Relaxed structures: In0.625Al0.25Ga0.125As/AlAs0.5625Sb0.4375 on InP(001)

Each layer is strained to the substrate's lattice, and an alloy is one quasirandom cell.

A superlattice of the two layers (Al31As39Ga4In13Sb9), relaxed in r2SCAN:
96
Lattice="8.3226 0 0 0 8.3226 0 0 0 35.511" pbc="T T T"
In 4.193 0.07 0.723
Al 0.002 4.168 0.705
In 8.295 8.312 0.656
Ga 4.159 4.12 0.765
As 2.064 4.223 2.115
As 6.259 4.145 2.158
As 2.066 8.248 2.226
As 6.263 0.018 2.318
Al 6.258 2.11 3.64
Ga 2.081 6.215 3.599
Al 6.242 6.215 3.594
In 2.06 2.101 3.689
As 4.168 6.232 4.97
As 8.316 6.231 4.973
As 4.282 2.083 5.102
As 8.194 2.085 5.138
In 4.201 4.2 6.636
In 8.283 4.209 6.649
In 4.2 8.278 6.651
In 8.281 8.27 6.663
As 2.082 0 8.211
As 2.083 4.165 8.161
As 6.238 4.276 8.283
As 6.237 8.211 8.333
In 2.081 2.113 9.781
In 6.242 2.109 9.78
In 2.081 6.214 9.78
Al 6.242 6.213 9.779
As 8.209 6.148 11.261
As 4.273 6.157 11.256
As 4.164 2.172 11.381
As 8.321 2.171 11.383
Ga 4.207 4.208 12.779
Al 8.281 4.2 12.78
In 4.2 8.283 12.81
In 8.283 8.283 12.813
As 2.082 4.287 14.097
As 6.244 4.173 14.261
As 2.083 8.207 14.332
As 6.238 8.321 14.457
Al 6.231 2.124 15.724
In 2.099 2.156 15.652
Ga 2.082 6.172 15.705
Al 6.24 6.206 15.74
As 8.25 2.126 17.145
As 0.011 6.195 17.118
As 4.149 6.195 17.125
As 4.24 2.121 17.194
Al 0.072 0.008 18.43
Al 4.082 8.305 18.468
Al 4.177 4.173 18.594
Al 8.309 4.151 18.562
As 2.061 0.017 19.898
As 2.066 4.145 19.927
As 6.26 4.155 20.005
Sb 6.256 8.312 19.978
Al 2.072 2.084 21.337
Al 2.004 6.241 21.27
Al 6.245 2.166 21.493
Al 6.349 6.138 21.464
As 0.056 2.093 22.807
As 4.099 2.097 22.808
As 0.083 6.225 22.83
Sb 4.11 6.231 22.873
Al 0.103 0.009 24.2
Al 0.118 4.148 24.221
Al 4.048 0.133 24.317
Al 4.032 4.032 24.341
As 2.036 0.04 25.76
Sb 6.274 0.045 25.758
As 2.034 4.117 25.774
Sb 6.273 4.117 25.772
Al 2.068 6.232 27.103
Al 1.977 2.087 27.22
Al 6.237 6.251 27.314
Al 6.376 2.072 27.436
As 0.085 2.089 28.823
Sb 4.11 2.081 28.816
Sb 0.061 6.24 28.824
Sb 4.086 6.234 28.826
Al 0.127 0.12 30.309
Al 0.039 4.047 30.337
Al 4.016 0.005 30.428
Al 4.133 4.148 30.451
As 6.285 4.102 31.742
Sb 6.273 0.04 31.826
As 2.044 4.124 31.811
As 2.029 0.044 31.901
Al 6.383 6.094 33.189
Al 1.957 6.204 33.18
Al 2.071 2.133 33.311
Al 6.244 2.215 33.353
Sb 4.175 6.143 34.626
As 0.009 2.203 34.714
As 4.149 2.21 34.709
As 0.003 6.115 34.682
